Relaxed crystal structures

NiFeV4O12 (C2), relaxed in r2SCAN:
{"group": "C2", "cell": {"a": 9.879, "b": 8.888, "c": 5.74, "beta": 110.64}, "sites": [["Ni", "2a", 0, 0.002, 0], ["Fe", "2b", 0, 0.1718, 0.5], ["V", "4c", 0.2027, 0.6778, 0.9917], ["V", "4c", 0.2048, 0.4934, 0.495], ["O", "4c", 0.112, 0.0054, 0.3871], ["O", "4c", 0.1144, 0.1665, 0.8945], ["O", "4c", 0.1376, 0.5966, 0.6923], ["O", "4c", 0.1402, 0.5727, 0.195], ["O", "4c", 0.1451, 0.8527, 0.9766], ["O", "4c", 0.1463, 0.3172, 0.4783]]}

NiFeV4O12 (P-1), relaxed in r2SCAN:
{"group": "P-1", "cell": {"a": 4.953, "b": 6.868, "c": 6.707, "alpha": 89.94, "beta": 109.01, "gamma": 69.66}, "sites": [["Ni", "1a", 0, 0, 0], ["Fe", "1c", 0, 0.5, 0], ["V", "2i", 0.6017, 0.098, 0.3335], ["V", "2i", 0.6011, 0.6015, 0.3365], ["O", "2i", 0.2951, 0.1677, 0.1098], ["O", "2i", 0.2954, 0.6843, 0.1126], ["O", "2i", 0.9107, 0.0228, 0.2636], ["O", "2i", 0.9123, 0.5217, 0.2641], ["O", "2i", 0.378, 0.1555, 0.5619], ["O", "2i", 0.3896, 0.6525, 0.5684]]}

NiFeV4O12 (C2), relaxed in r2SCAN+U:
{"group": "C2", "cell": {"a": 9.927, "b": 8.967, "c": 5.78, "beta": 110.75}, "sites": [["Ni", "2a", 0, 0.0012, 0], ["Fe", "2b", 0, 0.1698, 0.5], ["V", "4c", 0.2022, 0.6777, 0.9904], ["V", "4c", 0.2038, 0.4958, 0.4945], ["O", "4c", 0.1143, 0.0055, 0.3844], ["O", "4c", 0.1168, 0.1664, 0.9008], ["O", "4c", 0.1368, 0.5951, 0.6939], ["O", "4c", 0.141, 0.577, 0.1973], ["O", "4c", 0.1458, 0.8513, 0.9731], ["O", "4c", 0.1467, 0.3224, 0.4738]]}
